Relaxed structures: Pnma NaMgF3(010) on Pbca HfO2(011)

2 cells of NaMgF3(010) on 1 of HfO2(011), with [001] along [100]; the film is strained by +3.4% and −4.4% in the plane and +0.6% along its normal. The learned potential PET-MAD placed the film on the substrate, for up to three pairs of terminations. DFT then relaxed up to 6 Å on each side of the interface, with the rest of the substrate held and the rest of the film rigid, and the same atoms of each slab alone.

The interface (60 F, 32 Hf, 20 Mg, 20 Na and 64 O atoms), relaxed in r2SCAN+rVV10:
196
Lattice="5.037 0 0 0 11.2489 0 0 0 50.4" pbc="T T F"
O 0.531 0.666 6.851
O 2.388 6.559 6.991
O 2.559 3.293 7.637
Hf 1.381 4.963 7.554
Hf 4.285 10.659 7.642
O 0.095 3.296 7.755
O 0.124 8.842 7.788
O 2.68 9.297 7.93
O 4.642 5.66 8.197
Hf 3.68 7.471 8.239
Hf 1.297 1.777 8.338
O 3.07 0.688 8.563
Hf 3.849 3.843 9.23
O 0.369 11.083 9.331
O 2.065 5.073 9.389
Hf 1.353 9.248 9.534
O 2.563 7.576 10.015
O 0.026 7.657 9.999
O 0.064 2.301 10.093
O 2.558 2.433 10.271
O 3.097 10.027 10.524
Hf 3.752 0.721 10.583
O 4.475 5.002 10.861
Hf 1.214 6.138 10.93
Hf 3.833 8.391 11.616
O 0.644 9.457 11.607
Hf 1.23 2.569 11.931
O 1.879 4.489 12.044
O 2.506 0.842 12.246
O 5.025 0.785 12.355
O 2.506 6.882 12.463
O 5.025 6.825 12.572
O 4.375 3.171 12.791
Hf 3.749 5.109 12.87
O 3.181 9.522 13.17
Hf 1.288 10.563 13.194
Hf 3.749 1.519 13.934
O 1.856 2.561 13.958
Hf 1.288 6.974 14.258
O 0.662 8.912 14.337
O 0.012 5.258 14.556
O 2.531 5.201 14.665
O 0.012 0.049 14.773
O 2.531 11.241 14.882
O 3.181 7.588 15.101
Hf 3.807 9.525 15.18
O 4.375 2.689 15.48
Hf 1.23 3.731 15.504
Hf 3.807 5.936 16.244
O 0.662 6.977 16.268
Hf 1.23 0.142 16.568
O 1.856 2.079 16.648
O 2.506 9.674 16.866
O 5.025 9.617 16.975
O 2.506 4.465 17.083
O 5.025 4.408 17.192
O 4.375 0.755 17.411
Hf 3.749 2.692 17.49
O 3.181 7.105 17.79
Hf 1.288 8.147 17.814
O 1.856 0.144 18.578
Hf 3.749 10.352 18.554
Hf 1.288 4.558 18.878
O 0.662 6.495 18.957
O 0.012 2.841 19.176
O 2.531 2.785 19.285
O 0.012 8.881 19.393
O 2.549 8.814 19.47
O 3.181 5.158 19.692
Hf 3.806 7.078 19.784
O 4.412 0.238 20.138
Hf 1.226 1.282 20.148
Hf 3.812 3.513 20.848
O 0.619 4.608 20.885
Hf 1.263 8.977 21.125
O 1.996 10.873 21.167
O 2.493 7.261 21.427
O 4.996 7.289 21.617
O 2.474 2.104 21.753
O 5.025 1.956 21.879
Hf 3.688 0.366 22.24
O 3.09 4.683 22.335
O 4.684 9.806 22.362
Hf 1.237 5.792 22.478
O 1.914 8.941 23.118
Hf 3.715 7.898 23.224
Hf 1.286 2.149 23.593
O 0.505 4.096 23.554
O 2.268 0.329 23.683
O 2.532 6.432 23.996
O 5.028 6.511 24.101
O 4.889 0.684 24.214
Hf 3.741 4.799 24.259
Hf 0.828 10.107 24.283
O 2.915 3.016 24.548
O 4.135 9.137 24.765
F 1.431 8.344 25.821
F 0.884 2.417 25.91
F 1.991 5.147 26.122
Mg 0.607 6.551 26.108
F 1.609 10.802 26.11
F 4.412 4.733 26.333
Mg 0.013 0.803 26.441
Mg 2.513 3.293 26.468
Mg 3.081 9.106 26.453
F 4.014 7.46 26.859
F 3.583 1.853 27.072
F 4.27 10.45 27.1
Na 3.047 5.96 28.181
F 0.908 6.537 28.22
F 0.768 1.045 28.303
Na 0.067 3.219 28.293
F 2.261 3.735 28.34
F 2.371 9.258 28.317
Na 0.244 8.782 28.381
Na 2.823 0.298 28.478
F 4.356 4.696 29.752
F 3.823 7.466 29.812
F 3.759 1.871 29.879
F 4.398 10.293 29.875
Mg 0.294 0.757 30.218
Mg 2.801 3.555 30.237
Mg 0.346 6.35 30.168
Mg 2.852 9.139 30.223
F 1.254 2.425 30.645
F 1.853 5.218 30.643
F 1.284 8.035 30.609
F 1.871 10.857 30.561
F 4.87 0.555 32.128
Na 2.725 1.106 32.127
F 3.319 3.371 32.127
Na 0.43 3.917 32.128
F 4.87 6.18 32.128
Na 2.725 6.73 32.127
F 3.319 8.995 32.127
Na 0.43 9.542 32.128
F 1.281 2.42 33.637
F 1.872 5.231 33.638
F 1.281 8.045 33.637
F 1.872 10.856 33.638
Mg 0.318 0.736 34.026
Mg 2.837 3.549 34.026
Mg 0.318 6.361 34.026
Mg 2.837 9.174 34.026
F 3.799 1.865 34.413
F 4.391 4.679 34.415
F 3.799 7.49 34.413
F 4.391 10.303 34.415
Na 2.944 0.371 35.924
F 0.8 0.919 35.925
Na 0.207 3.182 35.925
F 2.352 3.73 35.924
Na 2.944 5.995 35.924
F 0.8 6.544 35.925
Na 0.207 8.807 35.925
F 2.352 9.355 35.924
F 3.798 1.866 37.437
F 4.39 4.681 37.434
F 3.798 7.491 37.437
F 4.39 10.305 37.434
Mg 0.316 0.738 37.824
Mg 2.836 3.551 37.823
Mg 0.316 6.362 37.824
Mg 2.836 9.176 37.823
F 1.28 2.421 38.213
F 1.871 5.232 38.213
F 1.28 8.045 38.213
F 1.871 10.856 38.213
F 4.872 0.556 39.733
Na 2.716 1.12 39.718
F 3.315 3.371 39.733
Na 0.437 3.93 39.721
F 4.872 6.18 39.733
Na 2.716 6.744 39.718
F 3.315 8.996 39.733
Na 0.437 9.555 39.721
F 1.259 2.44 41.257
F 1.894 5.252 41.258
F 1.259 8.065 41.257
F 1.894 10.877 41.258
Mg 0.308 0.734 41.647
Mg 2.846 3.547 41.646
Mg 0.308 6.358 41.647
Mg 2.846 9.172 41.646
F 3.771 1.846 42.014
F 4.421 4.657 42.016
F 3.771 7.471 42.014
F 4.421 10.281 42.016
Na 2.833 0.324 43.406
Na 0.318 3.136 43.404
Na 2.833 5.949 43.406
Na 0.318 8.76 43.404
F 0.699 0.923 43.556
F 2.451 3.736 43.555
F 0.699 6.547 43.556
F 2.451 9.36 43.555

The strained slab of Pnma NaMgF3(010) alone (60 F, 20 Mg and 20 Na atoms), relaxed in r2SCAN+rVV10:
100
Lattice="5.037 0 0 0 11.2489 0 0 0 30.72" pbc="T T F"
F 1.354 2.322 6.56
F 1.81 5.135 6.558
F 1.354 7.947 6.561
F 1.809 10.758 6.558
Mg 0.411 0.712 7.048
Mg 2.752 3.524 7.048
Mg 0.411 6.336 7.048
Mg 2.752 9.149 7.048
F 3.906 1.94 7.343
F 4.294 4.752 7.343
F 3.906 7.564 7.343
F 4.294 10.377 7.343
Na 3.002 0.39 8.867
F 0.839 0.911 8.939
Na 0.163 3.202 8.866
F 2.325 3.724 8.94
Na 3.002 6.015 8.867
F 0.839 6.535 8.939
Na 0.163 8.827 8.862
F 2.326 9.348 8.939
F 3.813 1.878 10.421
F 4.39 4.69 10.419
F 3.813 7.502 10.421
F 4.39 10.314 10.419
Mg 0.329 0.743 10.842
Mg 2.837 3.556 10.842
Mg 0.329 6.368 10.842
Mg 2.837 9.18 10.841
F 1.292 2.418 11.25
F 1.875 5.23 11.249
F 1.875 10.855 11.249
F 1.292 8.042 11.251
Na 2.732 1.109 12.749
F 3.326 3.374 12.75
Na 2.732 6.734 12.749
F 3.326 8.999 12.75
F 4.877 0.559 12.75
Na 0.437 3.921 12.751
F 4.877 6.183 12.75
Na 0.437 9.545 12.751
F 1.288 2.424 14.26
F 1.879 5.235 14.261
F 1.288 8.048 14.26
F 1.879 10.859 14.261
Mg 0.325 0.74 14.649
Mg 2.844 3.553 14.649
Mg 0.325 6.364 14.649
Mg 2.844 9.177 14.649
F 3.806 1.869 15.035
F 4.398 4.683 15.037
F 3.806 7.493 15.035
F 4.398 10.307 15.037
Na 2.951 0.374 16.547
F 0.807 0.923 16.547
Na 0.214 3.186 16.548
F 2.359 3.734 16.547
Na 2.951 5.999 16.547
F 0.807 6.547 16.547
Na 0.214 8.81 16.548
F 2.359 9.358 16.547
F 3.805 1.87 18.059
F 4.397 4.684 18.056
F 3.805 7.494 18.059
F 4.397 10.309 18.056
Mg 0.323 0.741 18.447
Mg 2.843 3.555 18.446
Mg 0.323 6.366 18.447
Mg 2.843 9.179 18.446
F 1.287 2.424 18.836
F 1.878 5.236 18.835
F 1.287 8.049 18.836
F 1.878 10.86 18.835
Na 2.723 1.123 20.34
Na 0.444 3.934 20.344
Na 2.723 6.748 20.34
Na 0.444 9.558 20.344
F 4.879 0.559 20.356
F 3.322 3.375 20.355
F 4.879 6.184 20.356
F 3.322 8.999 20.355
F 1.266 2.444 21.88
F 1.901 5.256 21.881
F 1.266 8.068 21.88
F 1.901 10.88 21.881
Mg 0.315 0.737 22.269
Mg 2.853 3.551 22.269
Mg 0.315 6.362 22.269
Mg 2.853 9.175 22.269
F 3.777 1.85 22.637
F 4.428 4.66 22.638
F 3.777 7.474 22.637
F 4.428 10.285 22.638
Na 2.84 0.328 24.028
Na 0.325 3.139 24.027
Na 2.84 5.952 24.028
Na 0.325 8.763 24.027
F 0.706 0.926 24.179
F 2.458 3.739 24.178
F 0.706 6.551 24.179
F 2.458 9.363 24.178

The interface (60 F, 32 Hf, 20 Mg, 20 Na and 64 O atoms), relaxed in r2SCAN+rVV10:
196
Lattice="5.037 0 0 0 11.2489 0 0 0 50.4" pbc="T T F"
O 0.531 0.666 6.697
O 2.388 6.559 6.837
Hf 1.381 4.963 7.4
O 2.559 3.293 7.484
Hf 4.285 10.659 7.488
O 0.095 3.296 7.601
O 0.124 8.842 7.634
O 2.68 9.297 7.776
O 4.642 5.66 8.044
Hf 3.68 7.471 8.085
Hf 1.297 1.777 8.184
O 3.07 0.688 8.409
Hf 3.849 3.843 9.076
O 2.065 5.073 9.235
O 0.369 11.083 9.177
Hf 1.353 9.248 9.381
O 0.026 7.657 9.845
O 0.064 2.301 9.94
O 2.563 7.576 9.861
O 2.558 2.433 10.117
Hf 3.752 0.721 10.429
O 3.097 10.027 10.371
O 4.475 5.002 10.707
Hf 1.214 6.138 10.776
Hf 3.833 8.391 11.462
O 0.644 9.457 11.453
Hf 1.23 2.569 11.778
O 1.879 4.489 11.891
O 2.506 0.842 12.093
O 5.025 0.785 12.201
O 2.506 6.882 12.31
O 5.025 6.825 12.418
O 4.375 3.171 12.637
Hf 3.749 5.109 12.716
O 3.181 9.522 13.017
Hf 1.288 10.563 13.04
Hf 3.749 1.519 13.781
O 1.856 2.561 13.804
Hf 1.288 6.974 14.105
O 0.662 8.912 14.184
O 0.012 5.258 14.403
O 2.531 5.201 14.511
O 0.012 0.049 14.62
O 2.531 11.241 14.728
O 3.181 7.588 14.947
Hf 3.807 9.525 15.026
O 4.375 2.689 15.327
Hf 1.23 3.731 15.35
Hf 3.807 5.936 16.091
O 0.662 6.977 16.114
Hf 1.23 0.142 16.415
O 1.856 2.079 16.494
O 2.506 9.674 16.713
O 5.025 9.617 16.821
O 2.506 4.465 16.93
O 5.025 4.408 17.038
O 4.375 0.755 17.257
Hf 3.749 2.692 17.336
O 3.181 7.105 17.637
Hf 1.288 8.147 17.66
O 1.856 0.144 18.424
Hf 3.749 10.352 18.401
Hf 1.288 4.558 18.725
O 0.662 6.495 18.804
O 0.012 2.841 19.022
O 2.531 2.785 19.131
O 0.012 8.881 19.24
O 2.543 8.819 19.353
O 3.182 5.164 19.525
Hf 3.812 7.081 19.638
O 4.374 0.231 19.994
Hf 1.211 1.293 19.995
Hf 3.83 3.508 20.679
O 0.629 4.61 20.732
Hf 1.246 8.955 21.013
O 1.903 10.894 21.091
O 2.491 7.252 21.314
O 4.994 7.306 21.412
O 5.029 1.997 21.648
O 2.476 2.09 21.633
Hf 3.679 0.39 22.045
O 3.147 4.671 22.152
O 4.589 9.774 22.226
Hf 1.285 5.784 22.313
Hf 3.688 7.836 23.091
O 1.849 8.916 23.055
O 0.628 4.028 23.417
Hf 1.379 2.119 23.465
O 2.324 0.278 23.721
O 4.851 0.746 23.791
O 0.005 6.458 23.75
Hf 3.876 4.73 24.041
O 2.565 6.294 23.965
Hf 0.644 10.179 24.06
O 2.937 3.045 24.444
O 4.223 8.941 24.663
Na 3.997 1.55 25.777
F 1.113 2.078 25.945
F 4.642 4.905 26.035
Na 4.646 7.241 26.12
Na 2.723 9.779 26.107
F 0.589 10.578 26.132
Na 1.75 4.284 26.22
F 1.644 7.925 26.198
F 3.13 0.248 27.422
F 3.397 3.038 27.497
F 2.82 5.795 27.635
F 3.731 8.652 27.714
Mg 1.917 1.855 27.875
Mg 4.363 4.702 28.009
Mg 2.038 7.561 28.019
Mg 4.696 10.35 28.029
F 0.908 3.564 28.295
F 0.384 6.379 28.32
F 0.511 0.741 28.505
F 1.149 9.228 28.564
F 2.474 1.75 29.857
Na 4.623 2.26 29.909
F 3.987 4.505 29.909
Na 1.817 5.075 29.86
F 2.497 7.294 29.916
Na 4.642 7.915 29.892
F 4.042 10.195 29.904
Na 1.923 10.751 30.002
F 0.438 0.775 31.422
F 1.028 3.586 31.423
F 0.438 6.399 31.422
F 1.028 9.21 31.423
Mg 1.993 1.904 31.811
Mg 4.511 4.715 31.811
Mg 1.993 7.528 31.811
Mg 4.511 10.34 31.811
F 2.955 0.22 32.197
F 3.548 3.034 32.2
F 2.955 5.844 32.197
F 3.548 8.658 32.2
Na 4.4 1.537 33.71
F 1.509 2.085 33.709
Na 2.101 4.35 33.709
F 4.994 4.898 33.71
Na 4.4 7.161 33.71
F 1.509 7.709 33.709
Na 2.101 9.974 33.709
F 4.994 10.523 33.71
F 2.955 0.221 35.222
F 3.547 3.035 35.219
F 2.955 5.845 35.222
F 3.547 8.66 35.219
Mg 1.992 1.906 35.608
Mg 4.51 4.717 35.609
Mg 1.992 7.53 35.608
Mg 4.51 10.341 35.609
F 0.436 0.775 35.998
F 1.028 3.587 35.998
F 0.436 6.4 35.998
F 1.028 9.211 35.998
F 2.476 1.725 37.508
Na 4.623 2.272 37.508
F 4.027 4.534 37.508
Na 1.882 5.085 37.507
F 2.476 7.35 37.508
Na 4.623 7.896 37.508
F 4.027 10.159 37.508
Na 1.882 10.709 37.507
F 0.443 0.768 39.01
F 1.026 3.58 39.01
F 0.443 6.393 39.01
F 1.026 9.204 39.01
Mg 1.99 1.906 39.412
Mg 4.516 4.717 39.412
Mg 1.99 7.53 39.412
Mg 4.516 10.342 39.412
F 2.964 0.229 39.833
F 3.538 3.043 39.836
F 2.964 5.853 39.833
F 3.538 8.667 39.836
F 1.479 2.07 41.316
F 5.022 4.884 41.315
F 1.479 7.695 41.316
F 5.022 10.508 41.315
Na 4.353 1.552 41.381
Na 2.148 4.364 41.378
Na 4.353 7.176 41.381
Na 2.148 9.989 41.378
F 3.061 0.294 42.924
F 3.439 3.108 42.922
F 3.061 5.918 42.924
F 3.439 8.733 42.922
Mg 1.903 1.877 43.204
Mg 4.601 4.689 43.203
Mg 1.903 7.501 43.204
Mg 4.601 10.314 43.203
F 0.512 0.669 43.709
F 0.949 3.474 43.716
F 0.512 6.293 43.709
F 0.949 9.098 43.716

The strained slab of Pnma NaMgF3(010) alone (60 F, 20 Mg and 20 Na atoms), relaxed in r2SCAN+rVV10:
100
Lattice="5.037 0 0 0 11.2489 0 0 0 30.72" pbc="T T F"
F 1.604 2.094 6.543
F 4.904 4.906 6.543
F 1.606 7.714 6.543
F 4.909 10.527 6.543
Na 4.521 1.483 6.688
Na 1.99 4.3 6.685
Na 4.518 7.111 6.686
Na 1.993 9.919 6.689
F 2.929 0.187 8.084
F 3.587 2.997 8.086
F 2.925 5.809 8.089
F 3.584 8.623 8.084
Mg 2.005 1.893 8.444
Mg 4.508 4.705 8.444
Mg 2.003 7.516 8.445
Mg 4.509 10.329 8.444
F 0.421 0.786 8.841
F 1.056 3.599 8.841
F 0.418 6.412 8.842
F 1.055 9.223 8.842
F 2.477 1.717 10.363
Na 4.634 2.278 10.37
F 4.036 4.528 10.363
Na 1.88 5.091 10.372
F 2.477 7.342 10.363
Na 4.633 7.903 10.373
F 4.036 10.153 10.363
Na 1.88 10.716 10.373
F 0.442 0.77 11.885
F 1.033 3.58 11.886
F 0.442 6.394 11.885
F 1.033 9.205 11.886
Mg 1.998 1.899 12.274
Mg 4.516 4.71 12.274
Mg 1.998 7.523 12.274
Mg 4.516 10.335 12.274
F 2.96 0.215 12.661
F 3.553 3.028 12.663
F 2.96 5.839 12.661
F 3.553 8.653 12.663
Na 4.405 1.532 14.173
F 1.514 2.08 14.172
Na 2.105 4.345 14.172
F 4.998 4.893 14.173
Na 4.405 7.156 14.173
F 1.514 7.704 14.172
Na 2.105 9.969 14.172
F 4.998 10.517 14.173
F 2.959 0.216 15.685
F 3.551 3.03 15.682
F 2.959 5.84 15.685
F 3.551 8.655 15.682
Mg 1.997 1.901 16.071
Mg 4.515 4.712 16.072
Mg 1.997 7.525 16.071
Mg 4.515 10.336 16.072
F 0.441 0.77 16.461
F 1.032 3.581 16.461
F 0.441 6.395 16.461
F 1.032 9.206 16.461
F 2.481 1.72 17.971
Na 4.628 2.266 17.971
F 4.032 4.529 17.971
Na 1.886 5.079 17.97
F 2.481 7.344 17.971
Na 4.628 7.891 17.971
F 4.032 10.154 17.971
Na 1.886 10.704 17.97
F 0.447 0.763 19.473
F 1.03 3.574 19.473
F 0.447 6.388 19.473
F 1.03 9.199 19.473
Mg 1.994 1.901 19.875
Mg 4.521 4.712 19.875
Mg 1.994 7.525 19.875
Mg 4.521 10.336 19.875
F 2.969 0.224 20.297
F 3.543 3.038 20.3
F 2.969 5.848 20.297
F 3.543 8.662 20.3
Na 4.358 1.546 21.844
F 1.484 2.065 21.779
Na 2.153 4.359 21.841
F 5.027 4.879 21.779
Na 4.358 7.171 21.844
F 1.484 7.69 21.779
Na 2.153 9.983 21.841
F 5.027 10.503 21.779
F 3.066 0.289 23.387
F 3.444 3.103 23.385
F 3.066 5.913 23.387
F 3.444 8.728 23.385
Mg 1.908 1.872 23.668
Mg 4.606 4.684 23.666
Mg 1.908 7.496 23.668
Mg 4.606 10.309 23.666
F 0.517 0.663 24.173
F 0.953 3.468 24.179
F 0.517 6.288 24.173
F 0.953 9.093 24.179
